Relaxed structures from a DFT study of an adlayer of atomic H on Al/Co-terminated CoAl(110)

They can include metastable forms and reference structures, such as a clean host or a free molecule. Learned potentials proposed many of the starting structures, and made any amorphous part.

A slab (Al32Co32H12), relaxed in rev-vdW-DF2 with the first 32 atoms held:
76
Lattice="9.8332 0 0 -3.2777 9.2708 0 0 0 22.5" pbc="T T F"
Al 0 0 6
Co 2.458 0 6
Al 4.917 0 6
Co 7.375 0 6
Co -0.819 2.318 6
Al 1.639 2.318 6
Co 4.097 2.318 6
Al 6.555 2.318 6
Al -1.639 4.635 6
Co 0.819 4.635 6
Al 3.278 4.635 6
Co 5.736 4.635 6
Co -2.458 6.953 6
Al 0 6.953 6
Co 2.458 6.953 6
Al 4.917 6.953 6
Co 0.819 1.159 8.007
Al 3.278 1.159 8.007
Co 5.736 1.159 8.007
Al 8.194 1.159 8.007
Al 0 3.477 8.007
Co 2.458 3.477 8.007
Al 4.917 3.477 8.007
Co 7.375 3.477 8.007
Co -0.819 5.794 8.007
Al 1.639 5.794 8.007
Co 4.097 5.794 8.007
Al 6.555 5.794 8.007
Al -1.639 8.112 8.007
Co 0.819 8.112 8.007
Al 3.278 8.112 8.007
Co 5.736 8.112 8.007
Al 0.001 -0.001 10.007
Al 4.916 0.001 10.002
Co 7.365 0.008 10.015
Al 1.64 2.317 10.007
Co 4.108 2.31 10.022
Al 6.554 2.318 10.002
Co 9.003 2.325 10.015
Al -1.64 4.636 10.002
Co 0.809 4.643 10.015
Al 3.279 4.635 10.007
Co 5.747 4.628 10.022
Co -2.447 6.946 10.022
Al -0.001 6.954 10.002
Co 2.448 6.961 10.015
Al 4.918 6.952 10.007
Co -0.809 9.263 10.022
Co 0.826 1.154 11.993
Co 5.743 1.153 11.999
Al 8.179 1.169 12.044
Al -0.015 3.487 12.044
Co 2.465 3.471 11.993
Co 7.382 3.471 11.999
Co -0.812 5.789 11.999
Al 1.624 5.804 12.044
Co 4.104 5.789 11.993
Co 0.827 8.107 11.999
Al 3.263 8.122 12.044
Co 5.742 8.107 11.993
Al 3.291 1.149 12.068
Al 4.93 3.466 12.068
Al 6.569 5.784 12.069
Al -1.625 8.102 12.068
H 9.621 0.15 12.953
H 1.427 2.467 12.953
H 3.067 4.784 12.953
H 4.705 7.102 12.953
H 6.53 0.598 13.191
H 4.965 1.704 13.196
H 8.168 2.915 13.19
H 6.605 4.022 13.196
H -0.025 5.233 13.19
H -1.59 6.339 13.196
H 1.614 7.552 13.191
H 0.049 8.657 13.196

A slab (Al32Co32H12), relaxed in rev-vdW-DF2 with the first 32 atoms held:
76
Lattice="9.8332 0 0 -3.2777 9.2708 0 0 0 22.5" pbc="T T F"
Al 0 0 6
Co 2.458 0 6
Al 4.917 0 6
Co 7.375 0 6
Co -0.819 2.318 6
Al 1.639 2.318 6
Co 4.097 2.318 6
Al 6.555 2.318 6
Al -1.639 4.635 6
Co 0.819 4.635 6
Al 3.278 4.635 6
Co 5.736 4.635 6
Co -2.458 6.953 6
Al 0 6.953 6
Co 2.458 6.953 6
Al 4.917 6.953 6
Co 0.819 1.159 8.007
Al 3.278 1.159 8.007
Co 5.736 1.159 8.007
Al 8.194 1.159 8.007
Al 0 3.477 8.007
Co 2.458 3.477 8.007
Al 4.917 3.477 8.007
Co 7.375 3.477 8.007
Co -0.819 5.794 8.007
Al 1.639 5.794 8.007
Co 4.097 5.794 8.007
Al 6.555 5.794 8.007
Al -1.639 8.112 8.007
Co 0.819 8.112 8.007
Al 3.278 8.112 8.007
Co 5.736 8.112 8.007
Co 7.366 0.009 10.019
Al 1.637 2.319 10.007
Co 4.106 2.309 10.019
Al 6.554 2.319 10.003
Co 9.002 2.323 10.019
Al -1.637 4.634 10.003
Co 0.81 4.645 10.019
Al 3.279 4.634 10.007
Co 5.748 4.63 10.019
Co -2.449 6.944 10.019
Al -0.002 6.954 10.003
Co 2.447 6.959 10.019
Al 4.915 6.954 10.007
Al -3.276 9.27 10.007
Co -0.808 9.265 10.019
Al 1.64 9.27 10.003
Co 0.819 1.159 11.993
Co 5.736 1.159 12.001
Co 2.458 3.477 11.993
Co 7.375 3.477 12.001
Co -0.82 5.794 12.001
Co 4.097 5.794 11.993
Co 0.819 8.112 12.001
Co 5.736 8.112 11.993
Al 3.294 1.147 12.058
Al 8.178 1.171 12.058
Al -0.01 3.483 12.058
Al 4.926 3.47 12.058
Al 1.622 5.806 12.058
Al 6.572 5.782 12.058
Al -1.629 8.105 12.058
Al 3.268 8.118 12.058
H 9.633 0.141 12.956
H 1.839 2.176 12.956
H 3.077 4.777 12.956
H 5.117 6.811 12.956
H 6.52 0.611 13.196
H 4.952 1.706 13.196
H 8.152 2.921 13.196
H 6.597 4.032 13.196
H -0.036 5.247 13.196
H -1.603 6.341 13.197
H 1.596 7.555 13.196
H 0.042 8.669 13.196

A slab (Al32Co32H12), relaxed in rev-vdW-DF2 with the first 32 atoms held:
76
Lattice="9.8332 0 0 -3.2777 9.2708 0 0 0 22.5" pbc="T T F"
Al 0 0 6
Co 2.458 0 6
Al 4.917 0 6
Co 7.375 0 6
Co -0.819 2.318 6
Al 1.639 2.318 6
Co 4.097 2.318 6
Al 6.555 2.318 6
Al -1.639 4.635 6
Co 0.819 4.635 6
Al 3.278 4.635 6
Co 5.736 4.635 6
Co -2.458 6.953 6
Al 0 6.953 6
Co 2.458 6.953 6
Al 4.917 6.953 6
Co 0.819 1.159 8.007
Al 3.278 1.159 8.007
Co 5.736 1.159 8.007
Al 8.194 1.159 8.007
Al 0 3.477 8.007
Co 2.458 3.477 8.007
Al 4.917 3.477 8.007
Co 7.375 3.477 8.007
Co -0.819 5.794 8.007
Al 1.639 5.794 8.007
Co 4.097 5.794 8.007
Al 6.555 5.794 8.007
Al -1.639 8.112 8.007
Co 0.819 8.112 8.007
Al 3.278 8.112 8.007
Co 5.736 8.112 8.007
Al 0.001 0 10.007
Al 4.917 0.001 10
Co 7.364 0.007 10.018
Al 1.639 2.317 10.007
Co 4.108 2.31 10.018
Al 6.556 2.318 10.004
Co 9.006 2.323 10.017
Al -1.639 4.635 10.004
Co 0.809 4.643 10.018
Al 3.277 4.636 10.007
Co 5.744 4.63 10.017
Co -2.447 6.946 10.018
Al 0 6.952 10
Co 2.445 6.963 10.02
Al 4.916 6.953 10.007
Co -0.806 9.261 10.02
Co 0.817 1.16 11.993
Co 5.737 1.159 11.999
Co 2.458 3.476 11.991
Co 7.375 3.477 11.997
Co -0.819 5.794 11.999
Co 4.1 5.792 11.993
Co 0.82 8.112 12.002
Co 5.736 8.111 11.991
Al 3.298 1.149 12.052
Al 8.187 1.168 12.062
Al -0.012 3.48 12.062
Al 4.928 3.472 12.062
Al 1.619 5.803 12.052
Al 6.563 5.784 12.062
Al -1.623 8.096 12.052
Al 3.262 8.127 12.051
H 1.845 2.175 12.954
H 3.07 4.779 12.954
H 4.713 7.1 12.954
H -3.075 9.124 12.954
H 6.518 0.606 13.194
H 4.955 1.711 13.194
H 8.152 2.929 13.194
H 6.601 4.026 13.195
H -0.035 5.244 13.194
H -1.6 6.348 13.194
H 1.609 7.556 13.194
H 0.033 8.669 13.194

A slab (Al32Co32H12), relaxed in rev-vdW-DF2 with the first 32 atoms held:
76
Lattice="9.8332 0 0 -3.2777 9.2708 0 0 0 22.5" pbc="T T F"
Al 0 0 6
Co 2.458 0 6
Al 4.917 0 6
Co 7.375 0 6
Co -0.819 2.318 6
Al 1.639 2.318 6
Co 4.097 2.318 6
Al 6.555 2.318 6
Al -1.639 4.635 6
Co 0.819 4.635 6
Al 3.278 4.635 6
Co 5.736 4.635 6
Co -2.458 6.953 6
Al 0 6.953 6
Co 2.458 6.953 6
Al 4.917 6.953 6
Co 0.819 1.159 8.007
Al 3.278 1.159 8.007
Co 5.736 1.159 8.007
Al 8.194 1.159 8.007
Al 0 3.477 8.007
Co 2.458 3.477 8.007
Al 4.917 3.477 8.007
Co 7.375 3.477 8.007
Co -0.819 5.794 8.007
Al 1.639 5.794 8.007
Co 4.097 5.794 8.007
Al 6.555 5.794 8.007
Al -1.639 8.112 8.007
Co 0.819 8.112 8.007
Al 3.278 8.112 8.007
Co 5.736 8.112 8.007
Al 4.917 0 10
Co 7.364 0.009 10.018
Al 1.639 2.317 10.007
Co 4.108 2.308 10.021
Al 6.555 2.319 10.003
Co 9.004 2.323 10.016
Al -1.638 4.635 10.005
Co 0.811 4.643 10.016
Al 3.279 4.635 10.006
Co 5.746 4.63 10.02
Co -2.45 6.946 10.02
Al -0.002 6.953 10.003
Co 2.446 6.961 10.018
Al 4.916 6.954 10.007
Al -3.277 9.27 10.006
Co -0.807 9.263 10.021
Co 0.821 1.156 11.993
Co 5.739 1.156 12.002
Co 2.462 3.476 11.993
Co 7.379 3.474 11.999
Co -0.815 5.791 12
Co 4.101 5.791 11.993
Co 0.823 8.11 12.002
Al 3.262 8.123 12.046
Co 5.74 8.109 11.993
Al 3.296 1.146 12.058
Al 8.181 1.173 12.051
Al -0.006 3.481 12.056
Al 4.931 3.472 12.064
Al 1.621 5.802 12.051
Al 6.567 5.786 12.069
Al -1.63 8.101 12.064
H 9.63 0.144 12.954
H 1.829 2.184 12.954
H 3.074 4.779 12.954
H 4.717 7.094 12.951
H 6.525 0.602 13.194
H 4.954 1.705 13.196
H 8.156 2.919 13.195
H 6.606 4.026 13.197
H -0.033 5.244 13.195
H -1.594 6.336 13.197
H 1.607 7.553 13.195
H 0.043 8.667 13.196

A slab (Al32Co32H14), relaxed in rev-vdW-DF2 with the first 32 atoms held:
78
Lattice="9.8332 0 0 -3.2777 9.2708 0 0 0 22.5" pbc="T T F"
Al 0 0 6
Co 2.458 0 6
Al 4.917 0 6
Co 7.375 0 6
Co -0.819 2.318 6
Al 1.639 2.318 6
Co 4.097 2.318 6
Al 6.555 2.318 6
Al -1.639 4.635 6
Co 0.819 4.635 6
Al 3.278 4.635 6
Co 5.736 4.635 6
Co -2.458 6.953 6
Al 0 6.953 6
Co 2.458 6.953 6
Al 4.917 6.953 6
Co 0.819 1.159 8.007
Al 3.278 1.159 8.007
Co 5.736 1.159 8.007
Al 8.194 1.159 8.007
Al 0 3.477 8.007
Co 2.458 3.477 8.007
Al 4.917 3.477 8.007
Co 7.375 3.477 8.007
Co -0.819 5.794 8.007
Al 1.639 5.794 8.007
Co 4.097 5.794 8.007
Al 6.555 5.794 8.007
Al -1.639 8.112 8.007
Co 0.819 8.112 8.007
Al 3.278 8.112 8.007
Co 5.736 8.112 8.007
Co 2.431 0.026 10.01
Al 9.827 0.002 10
Co -0.815 2.322 10.031
Al 1.648 2.333 10.004
Co 4.112 2.304 10.005
Al 6.562 2.311 9.992
Al -1.635 4.641 10.004
Co 0.823 4.646 10.035
Al 3.286 4.632 9.988
Co 5.753 4.627 10.009
Co 2.451 6.948 10.02
Al 4.904 6.94 10.013
Al -0.015 6.965 10.001
Co 7.362 6.955 10.04
Al 1.632 9.269 9.991
Co 4.092 9.262 10.033
Co 0.816 8.133 11.919
Co 0.818 1.174 11.977
Co 5.728 1.154 11.967
Co 2.477 3.502 11.974
Al 4.931 3.46 12.02
Co 7.368 3.48 11.97
Co -0.825 5.792 12
Co 4.065 5.772 11.994
Co 5.721 8.12 11.977
Al 3.28 1.166 12.088
Al 8.184 1.163 12.063
Al 0.003 3.48 12.073
Al 6.522 5.791 12.09
Al 1.59 5.855 12.075
Al -1.617 8.119 12.076
Al 3.252 8.107 12.102
H 2.929 4.84 12.898
H 1.551 0.56 13.164
H 6.455 0.598 13.177
H 0.087 1.734 13.184
H 4.978 1.73 13.157
H 2.962 2.757 13.226
H 8.122 2.933 13.171
H 6.576 3.998 13.162
H -0.019 5.252 13.188
H -1.606 6.291 13.202
H 6.537 7.64 13.166
H 0.193 8.608 13.24
H 4.976 8.672 13.182
H 4.926 5.574 13.253

A slab (Al32Co32H14), relaxed in rev-vdW-DF2 with the first 32 atoms held:
78
Lattice="9.8332 0 0 -3.2777 9.2708 0 0 0 22.5" pbc="T T F"
Al 0 0 6
Co 2.458 0 6
Al 4.917 0 6
Co 7.375 0 6
Co -0.819 2.318 6
Al 1.639 2.318 6
Co 4.097 2.318 6
Al 6.555 2.318 6
Al -1.639 4.635 6
Co 0.819 4.635 6
Al 3.278 4.635 6
Co 5.736 4.635 6
Co -2.458 6.953 6
Al 0 6.953 6
Co 2.458 6.953 6
Al 4.917 6.953 6
Co 0.819 1.159 8.007
Al 3.278 1.159 8.007
Co 5.736 1.159 8.007
Al 8.194 1.159 8.007
Al 0 3.477 8.007
Co 2.458 3.477 8.007
Al 4.917 3.477 8.007
Co 7.375 3.477 8.007
Co -0.819 5.794 8.007
Al 1.639 5.794 8.007
Co 4.097 5.794 8.007
Al 6.555 5.794 8.007
Al -1.639 8.112 8.007
Co 0.819 8.112 8.007
Al 3.278 8.112 8.007
Co 5.736 8.112 8.007
Co 2.44 0.006 10.009
Co 7.364 0.008 10.037
Al 9.822 0.002 9.992
Co -0.801 2.311 10.009
Al 1.65 2.315 9.992
Co 4.108 2.309 10.037
Al 6.571 2.33 10.017
Al -1.623 4.642 9.99
Co 0.842 4.627 10.009
Al 3.291 4.631 10.004
Co 5.747 4.64 10.036
Al -0.016 6.947 9.99
Co 2.447 6.948 10.036
Al 4.903 6.958 10.004
Co 7.352 6.962 10.009
Al 1.624 9.258 10.017
Co 0.819 1.159 11.961
Co 5.736 1.159 11.996
Al 0.027 3.47 12.03
Co 2.464 3.464 11.984
Co 7.42 3.524 11.998
Co -0.82 5.794 11.963
Al 1.669 5.755 12.047
Co 4.097 5.794 12.009
Al 6.525 5.833 12.047
Al -1.666 8.118 12.03
Co 0.775 8.065 11.998
Co 5.731 8.125 11.984
Al 3.268 1.128 12.074
Al 8.204 1.19 12.074
Al 4.919 3.474 12.075
Al 3.275 8.115 12.075
H 7.9 4.889 12.924
H 0.294 6.7 12.924
H 6.403 0.507 13.197
H 1.556 0.58 13.159
H 0.083 1.738 13.159
H 5.069 1.81 13.197
H 7.889 2.743 13.234
H 3.181 2.89 13.192
H 1.674 4.034 13.169
H 4.888 5.243 13.2
H 3.306 6.346 13.2
H 6.52 7.554 13.169
H 5.013 8.698 13.193
H 0.305 8.846 13.234

A slab (Al32Co32H14), relaxed in rev-vdW-DF2 with the first 32 atoms held:
78
Lattice="9.8332 0 0 -3.2777 9.2708 0 0 0 22.5" pbc="T T F"
Al 0 0 6
Co 2.458 0 6
Al 4.917 0 6
Co 7.375 0 6
Co -0.819 2.318 6
Al 1.639 2.318 6
Co 4.097 2.318 6
Al 6.555 2.318 6
Al -1.639 4.635 6
Co 0.819 4.635 6
Al 3.278 4.635 6
Co 5.736 4.635 6
Co -2.458 6.953 6
Al 0 6.953 6
Co 2.458 6.953 6
Al 4.917 6.953 6
Co 0.819 1.159 8.007
Al 3.278 1.159 8.007
Co 5.736 1.159 8.007
Al 8.194 1.159 8.007
Al 0 3.477 8.007
Co 2.458 3.477 8.007
Al 4.917 3.477 8.007
Co 7.375 3.477 8.007
Co -0.819 5.794 8.007
Al 1.639 5.794 8.007
Co 4.097 5.794 8.007
Al 6.555 5.794 8.007
Al -1.639 8.112 8.007
Co 0.819 8.112 8.007
Al 3.278 8.112 8.007
Co 5.736 8.112 8.007
Al 0.009 0.016 10.017
Co -0.815 2.328 10.031
Al 1.648 2.331 9.989
Co 4.107 2.311 10.01
Al 6.56 2.314 9.996
Al 3.268 4.622 9.989
Co 5.742 4.625 10.013
Al 8.18 4.647 9.999
Co 0.791 4.656 10.008
Co 2.45 6.945 10.031
Al 4.904 6.939 10.016
Al -0.016 6.963 9.999
Co 7.358 6.965 10.045
Co -0.808 9.268 10.014
Al 1.644 9.268 9.996
Co 4.103 9.267 10.028
Co 0.853 1.216 11.997
Al 3.294 1.162 12.043
Co 5.728 1.165 11.977
Al -0.046 3.523 12.033
Co 2.447 3.484 11.968
Al 4.919 3.46 12.043
Co 7.364 3.478 11.985
Co 4.053 5.742 11.997
Co -0.844 5.812 11.991
Al 1.579 5.822 12.033
Co 0.815 8.122 11.986
Co 5.702 8.135 11.994
Al 8.185 1.171 12.067
Al 6.518 5.795 12.083
Al -1.652 8.147 12.083
Al 3.264 8.117 12.067
H 1.324 2.578 12.916
H 2.926 4.846 12.916
H 1.337 0.455 13.236
H 6.474 0.638 13.188
H 4.938 1.724 13.166
H 8.165 2.928 13.173
H 6.587 3.982 13.19
H -0.04 5.243 13.171
H 4.932 5.536 13.235
H -1.593 6.343 13.2
H 1.601 7.551 13.173
H 6.484 7.581 13.172
H 0.08 8.688 13.19
H 4.958 8.658 13.206

A slab (Al32Co32H14), relaxed in rev-vdW-DF2 with the first 32 atoms held:
78
Lattice="9.8332 0 0 -3.2777 9.2708 0 0 0 22.5" pbc="T T F"
Al 0 0 6
Co 2.458 0 6
Al 4.917 0 6
Co 7.375 0 6
Co -0.819 2.318 6
Al 1.639 2.318 6
Co 4.097 2.318 6
Al 6.555 2.318 6
Al -1.639 4.635 6
Co 0.819 4.635 6
Al 3.278 4.635 6
Co 5.736 4.635 6
Co -2.458 6.953 6
Al 0 6.953 6
Co 2.458 6.953 6
Al 4.917 6.953 6
Co 0.819 1.159 8.007
Al 3.278 1.159 8.007
Co 5.736 1.159 8.007
Al 8.194 1.159 8.007
Al 0 3.477 8.007
Co 2.458 3.477 8.007
Al 4.917 3.477 8.007
Co 7.375 3.477 8.007
Co -0.819 5.794 8.007
Al 1.639 5.794 8.007
Co 4.097 5.794 8.007
Al 6.555 5.794 8.007
Al -1.639 8.112 8.007
Co 0.819 8.112 8.007
Al 3.278 8.112 8.007
Co 5.736 8.112 8.007
Al 0 0 10.017
Co 2.453 0.005 10.04
Al 4.916 0 10.008
Al 1.627 2.326 9.993
Co 4.091 2.321 10.04
Al 6.55 2.31 9.999
Co 8.995 2.323 10.007
Al -1.639 4.635 9.98
Al 3.278 4.636 10.017
Co 5.747 4.619 10.007
Co 0.808 4.652 10.007
Co -2.439 6.948 10.007
Al 4.929 6.945 9.993
Al 0.005 6.961 10
Co 2.465 6.95 10.04
Co 4.102 9.266 10.04
Al 3.325 1.126 12.05
Co 0.823 1.184 11.992
Co 5.746 1.173 12.011
Al -0.026 3.495 12.016
Co 2.435 3.465 11.991
Co 7.374 3.476 11.959
Co -0.819 5.795 11.96
Co 4.12 5.806 11.992
Al 6.582 5.775 12.016
Co 0.809 8.097 12.011
Al 3.231 8.145 12.05
Co 5.733 8.087 11.991
Al 8.216 1.173 12.082
Al 4.922 3.502 12.082
Al 1.633 5.769 12.082
Al -1.661 8.098 12.082
H 1.979 2.078 12.905
H 4.577 7.194 12.906
H 6.543 0.628 13.202
H -0.051 1.372 13.245
H 4.965 1.742 13.202
H 8.156 2.962 13.158
H 6.63 4.042 13.158
H 1.967 4.226 13.244
H 4.587 5.046 13.245
H -0.075 5.226 13.158
H -1.602 6.308 13.159
H 1.588 7.526 13.202
H 6.606 7.9 13.244
H 0.012 8.642 13.203

A slab (Al32Co32H16), relaxed in rev-vdW-DF2 with the first 32 atoms held:
80
Lattice="9.8332 0 0 -3.2777 9.2708 0 0 0 22.5" pbc="T T F"
Al 0 0 6
Co 2.458 0 6
Al 4.917 0 6
Co 7.375 0 6
Co -0.819 2.318 6
Al 1.639 2.318 6
Co 4.097 2.318 6
Al 6.555 2.318 6
Al -1.639 4.635 6
Co 0.819 4.635 6
Al 3.278 4.635 6
Co 5.736 4.635 6
Co -2.458 6.953 6
Al 0 6.953 6
Co 2.458 6.953 6
Al 4.917 6.953 6
Co 0.819 1.159 8.007
Al 3.278 1.159 8.007
Co 5.736 1.159 8.007
Al 8.194 1.159 8.007
Al 0 3.477 8.007
Co 2.458 3.477 8.007
Al 4.917 3.477 8.007
Co 7.375 3.477 8.007
Co -0.819 5.794 8.007
Al 1.639 5.794 8.007
Co 4.097 5.794 8.007
Al 6.555 5.794 8.007
Al -1.639 8.112 8.007
Co 0.819 8.112 8.007
Al 3.278 8.112 8.007
Co 5.736 8.112 8.007
Al 0 0 9.998
Co 2.458 0 10.028
Al 4.916 0 9.998
Co 7.375 0 10.028
Co -0.819 2.318 10.028
Al 1.639 2.318 9.998
Co 4.097 2.318 10.028
Al 6.555 2.318 9.998
Al -1.639 4.635 9.998
Co 0.82 4.636 10.028
Al 3.277 4.635 9.998
Co 5.736 4.636 10.028
Co -2.458 6.953 10.028
Al 0 6.953 9.998
Co 2.458 6.953 10.028
Al 4.916 6.953 9.998
Co 0.819 1.158 11.973
Co 5.736 1.159 11.973
Co 2.458 3.476 11.973
Co 7.375 3.476 11.973
Co -0.82 5.794 11.973
Co 4.096 5.794 11.973
Co 0.819 8.111 11.973
Co 5.736 8.111 11.973
Al 3.277 1.158 12.062
Al 8.194 1.158 12.062
Al 0 3.476 12.063
Al 4.916 3.476 12.062
Al 1.638 5.794 12.062
Al 6.555 5.794 12.062
Al -1.639 8.112 12.062
Al 3.277 8.112 12.062
H 1.577 0.62 13.174
H 6.494 0.62 13.174
H 0.06 1.697 13.174
H 4.977 1.697 13.174
H 3.216 2.937 13.174
H 8.133 2.938 13.174
H 1.699 4.014 13.174
H 6.616 4.015 13.174
H -0.062 5.256 13.174
H 4.855 5.255 13.174
H -1.578 6.333 13.174
H 3.337 6.332 13.174
H 1.578 7.573 13.174
H 6.494 7.573 13.174
H 4.977 8.649 13.174
H 0.061 8.65 13.174

A slab (Al32Co32H16), relaxed in rev-vdW-DF2 with the first 32 atoms held:
80
Lattice="9.8332 0 0 -3.2777 9.2708 0 0 0 22.5" pbc="T T F"
Al 0 0 6
Co 2.458 0 6
Al 4.917 0 6
Co 7.375 0 6
Co -0.819 2.318 6
Al 1.639 2.318 6
Co 4.097 2.318 6
Al 6.555 2.318 6
Al -1.639 4.635 6
Co 0.819 4.635 6
Al 3.278 4.635 6
Co 5.736 4.635 6
Co -2.458 6.953 6
Al 0 6.953 6
Co 2.458 6.953 6
Al 4.917 6.953 6
Co 0.819 1.159 8.007
Al 3.278 1.159 8.007
Co 5.736 1.159 8.007
Al 8.194 1.159 8.007
Al 0 3.477 8.007
Co 2.458 3.477 8.007
Al 4.917 3.477 8.007
Co 7.375 3.477 8.007
Co -0.819 5.794 8.007
Al 1.639 5.794 8.007
Co 4.097 5.794 8.007
Al 6.555 5.794 8.007
Al -1.639 8.112 8.007
Co 0.819 8.112 8.007
Al 3.278 8.112 8.007
Co 5.736 8.112 8.007
Al 0.001 0.007 9.991
Co 2.455 0.009 10.032
Co -0.817 2.32 10.025
Al 1.648 2.33 9.992
Co 4.112 2.31 10.01
Al 6.559 2.312 9.991
Co 0.82 4.641 10.022
Al 3.284 4.64 9.991
Co 5.731 4.639 10.033
Al 8.191 4.635 9.996
Al 4.907 6.949 10.011
Al -0.016 6.957 9.995
Co 2.454 6.951 10.039
Co 7.363 6.954 10.033
Al 1.632 9.269 9.996
Co 4.094 9.265 10.033
Co 0.823 1.191 11.964
Co 5.719 1.154 11.973
Co 2.478 3.509 11.963
Al 4.938 3.462 12.03
Co 7.372 3.463 11.964
Co -0.84 5.78 11.987
Al 1.565 5.819 12.023
Co 0.793 8.117 11.975
Co 5.751 8.139 11.969
Al 3.273 1.193 12.073
Al 8.184 1.163 12.055
Al -0.003 3.476 12.06
Co 4.088 5.816 12.074
Al 6.557 5.793 12.07
Al -1.641 8.125 12.062
Al 3.248 8.133 12.062
H 2.872 4.794 12.886
H 1.528 0.574 13.161
H 6.437 0.554 13.175
H 4.969 1.733 13.168
H 0.14 1.802 13.177
H 2.947 2.783 13.23
H 8.107 2.895 13.167
H 6.598 3.972 13.165
H -0.047 5.208 13.171
H 4.965 5.343 13.225
H -1.612 6.271 13.199
H 3.664 6.719 13.236
H 1.529 7.506 13.162
H 6.528 7.613 13.168
H 0.057 8.676 13.182
H 5.102 8.82 13.169

A slab (Al32Co32H16), relaxed in rev-vdW-DF2 with the first 32 atoms held:
80
Lattice="9.8332 0 0 -3.2777 9.2708 0 0 0 22.5" pbc="T T F"
Al 0 0 6
Co 2.458 0 6
Al 4.917 0 6
Co 7.375 0 6
Co -0.819 2.318 6
Al 1.639 2.318 6
Co 4.097 2.318 6
Al 6.555 2.318 6
Al -1.639 4.635 6
Co 0.819 4.635 6
Al 3.278 4.635 6
Co 5.736 4.635 6
Co -2.458 6.953 6
Al 0 6.953 6
Co 2.458 6.953 6
Al 4.917 6.953 6
Co 0.819 1.159 8.007
Al 3.278 1.159 8.007
Co 5.736 1.159 8.007
Al 8.194 1.159 8.007
Al 0 3.477 8.007
Co 2.458 3.477 8.007
Al 4.917 3.477 8.007
Co 7.375 3.477 8.007
Co -0.819 5.794 8.007
Al 1.639 5.794 8.007
Co 4.097 5.794 8.007
Al 6.555 5.794 8.007
Al -1.639 8.112 8.007
Co 0.819 8.112 8.007
Al 3.278 8.112 8.007
Co 5.736 8.112 8.007
Al 4.906 0 10.013
Co 7.359 0.009 10.039
Al 9.813 0.004 9.99
Co -0.809 2.316 10.011
Al 1.639 2.314 9.987
Co 4.099 2.315 10.03
Al 6.565 2.335 9.997
Al -1.627 4.644 9.985
Co 0.828 4.634 10.018
Al 3.279 4.634 9.992
Co 5.739 4.645 10.024
Al -0.006 6.95 10.007
Co 2.439 6.957 10.044
Al 4.897 6.96 9.996
Co 7.369 6.955 10.029
Co -0.826 9.264 10.038
Co 0.787 1.166 11.967
Co 5.746 1.207 11.973
Al 0.019 3.474 12.035
Co 2.452 3.464 11.964
Co 7.403 3.545 11.963
Co -0.825 5.796 12.044
Al 1.649 5.772 12.05
Co 4.08 5.779 11.986
Al 6.479 5.838 12.021
Co 5.7 8.12 11.985
Al -1.729 8.154 12.014
Al 3.242 1.179 12.054
Al 8.183 1.206 12.072
Al 4.907 3.483 12.053
Co 0.793 8.135 12.076
Al 3.269 8.124 12.074
H 7.768 4.909 12.91
H -0.45 7.143 12.899
H 1.519 0.555 13.155
H 6.495 0.63 13.165
H 0.056 1.736 13.173
H 5.15 1.915 13.185
H 7.953 2.834 13.209
H 3.172 2.867 13.164
H 1.704 4 13.168
H -0.041 5.218 13.221
H 4.875 5.21 13.17
H 3.302 6.254 13.198
H 6.508 7.546 13.16
H 1.682 7.659 13.22
H 4.942 8.629 13.198
H 0.39 9.056 13.235

A slab (Al32Co32H16), relaxed in rev-vdW-DF2 with the first 32 atoms held:
80
Lattice="9.8332 0 0 -3.2777 9.2708 0 0 0 22.5" pbc="T T F"
Al 0 0 6
Co 2.458 0 6
Al 4.917 0 6
Co 7.375 0 6
Co -0.819 2.318 6
Al 1.639 2.318 6
Co 4.097 2.318 6
Al 6.555 2.318 6
Al -1.639 4.635 6
Co 0.819 4.635 6
Al 3.278 4.635 6
Co 5.736 4.635 6
Co -2.458 6.953 6
Al 0 6.953 6
Co 2.458 6.953 6
Al 4.917 6.953 6
Co 0.819 1.159 8.007
Al 3.278 1.159 8.007
Co 5.736 1.159 8.007
Al 8.194 1.159 8.007
Al 0 3.477 8.007
Co 2.458 3.477 8.007
Al 4.917 3.477 8.007
Co 7.375 3.477 8.007
Co -0.819 5.794 8.007
Al 1.639 5.794 8.007
Co 4.097 5.794 8.007
Al 6.555 5.794 8.007
Al -1.639 8.112 8.007
Co 0.819 8.112 8.007
Al 3.278 8.112 8.007
Co 5.736 8.112 8.007
Al 0.006 0.009 9.992
Co 2.458 0 10.038
Co 7.375 0 10.039
Co -0.811 2.327 10.043
Al 1.66 2.324 9.992
Co 4.123 2.308 10.015
Al 6.57 2.318 10.003
Co 0.819 4.636 10.018
Al 3.285 4.638 9.991
Co 5.736 4.635 10.038
Al 8.186 4.633 9.991
Al -0.021 6.947 9.992
Co 2.45 6.944 10.043
Al 4.902 6.953 10.003
Co 7.349 6.963 10.014
Al 1.633 9.262 9.992
Co 5.716 1.137 11.968
Co 0.839 1.18 11.97
Al 0.075 3.472 12.046
Co 2.499 3.503 11.973
Al 4.937 3.458 12.033
Co -0.86 5.768 11.973
Al 1.564 5.799 12.047
Al 6.535 5.813 12.032
Co 0.8 8.092 11.97
Co 5.756 8.135 11.968
Al 8.214 1.147 12.058
Al 3.277 1.178 12.076
Co 7.38 3.45 12.067
Co 4.092 5.821 12.067
Al -1.638 8.093 12.076
Al 3.257 8.124 12.058
H -1.309 4.489 12.88
H 2.948 4.782 12.88
H 1.523 0.542 13.171
H 6.367 0.454 13.171
H 4.947 1.693 13.163
H 0.14 1.813 13.169
H 7.837 2.567 13.231
H 2.94 2.779 13.25
H 6.482 3.875 13.217
H 4.991 5.396 13.216
H -1.302 6.492 13.25
H 3.635 6.704 13.231
H 1.499 7.458 13.169
H 6.525 7.579 13.163
H 0.116 8.729 13.171
H 5.105 8.817 13.171
